Relaxed structures: Pm-3m LaMg(100) on I4/mmm Sr2TiO4(001)

1 cell of LaMg(100) on 1 of Sr2TiO4(001), with [001] along [010]; the film is strained by −2.1% and −2.1% in the plane and +3.0% along its normal. The learned potential PET-MAD placed the film on the substrate, for up to three pairs of terminations. DFT then relaxed up to 6 Å on each side of the interface, with the rest of the substrate held and the rest of the film rigid, and the same atoms of each slab alone.

The interface (3 La, 3 Mg, 12 O, 6 Sr and 3 Ti atoms), relaxed in r2SCAN+rVV10:
27
Lattice="3.8813 0 0 0 3.8813 0 0 0 43.2" pbc="T T F"
O 3.874 3.88 7.034
Sr 1.946 1.946 7.201
Ti 0.002 0.004 8.974
O 1.937 0.001 8.988
O 3.878 1.942 8.986
Sr 1.942 1.944 10.833
O 3.876 0.001 10.988
O 1.941 1.941 13.3
Sr 0 0 13.459
O 1.941 0 15.29
O 0 1.941 15.29
Ti 1.941 1.941 15.29
Sr 0 0 17.121
O 1.941 1.941 17.28
O 0.002 3.879 19.595
Sr 1.942 1.939 19.745
Ti 0.002 3.879 21.52
O 0.002 1.938 21.6
O 1.943 3.878 21.6
Sr 1.943 1.937 23.313
O 0.003 3.878 23.679
La 0.005 3.876 25.983
Mg 1.946 1.934 28.009
La 0.006 3.874 30.037
Mg 1.947 1.933 32.116
La 0.004 3.873 34.164
Mg 1.947 1.929 36.217

The strained slab of Pm-3m LaMg(100) alone (3 La and 3 Mg atoms), relaxed in r2SCAN+rVV10:
6
Lattice="3.8813 0 0 0 3.8813 0 0 0 24" pbc="T T F"
La 0.012 3.868 6.947
Mg 1.953 1.927 8.891
La 0.012 3.868 10.904
Mg 1.953 1.927 12.936
La 0.01 3.867 14.984
Mg 1.953 1.923 17.037

The interface (3 La, 3 Mg, 12 O, 6 Sr and 3 Ti atoms), relaxed in r2SCAN+rVV10:
27
Lattice="3.8813 0 0 0 3.8813 0 0 0 43.2" pbc="T T F"
O 3.874 3.88 7.181
Sr 1.946 1.946 7.348
Ti 0.002 0.004 9.121
O 1.937 0.001 9.135
O 3.878 1.942 9.133
Sr 1.942 1.944 10.98
O 3.876 0.001 11.135
O 1.941 1.941 13.447
Sr 0 0 13.606
O 1.941 0 15.437
O 0 1.941 15.437
Ti 1.941 1.941 15.437
Sr 0 0 17.268
O 1.941 1.941 17.427
O 0.001 3.879 19.736
Sr 1.942 1.94 19.891
O 0.001 1.938 21.724
Ti 0.002 3.88 21.7
O 1.942 3.879 21.724
Sr 1.943 1.938 23.527
O 0.001 3.878 23.712
Mg 0.002 3.878 25.717
La 1.942 1.937 27.998
Mg 0.002 3.877 30.064
La 1.942 1.936 32.096
Mg 0.005 3.875 34.134
La 1.943 1.935 36.047

The strained slab of Pm-3m LaMg(100) alone (3 La and 3 Mg atoms), relaxed in r2SCAN+rVV10:
6
Lattice="3.8813 0 0 0 3.8813 0 0 0 24" pbc="T T F"
Mg 3.881 3.873 6.858
La 1.94 1.933 9.024
Mg 0 3.875 11.062
La 1.941 1.936 13.094
Mg 0.003 3.875 15.132
La 1.942 1.934 17.045
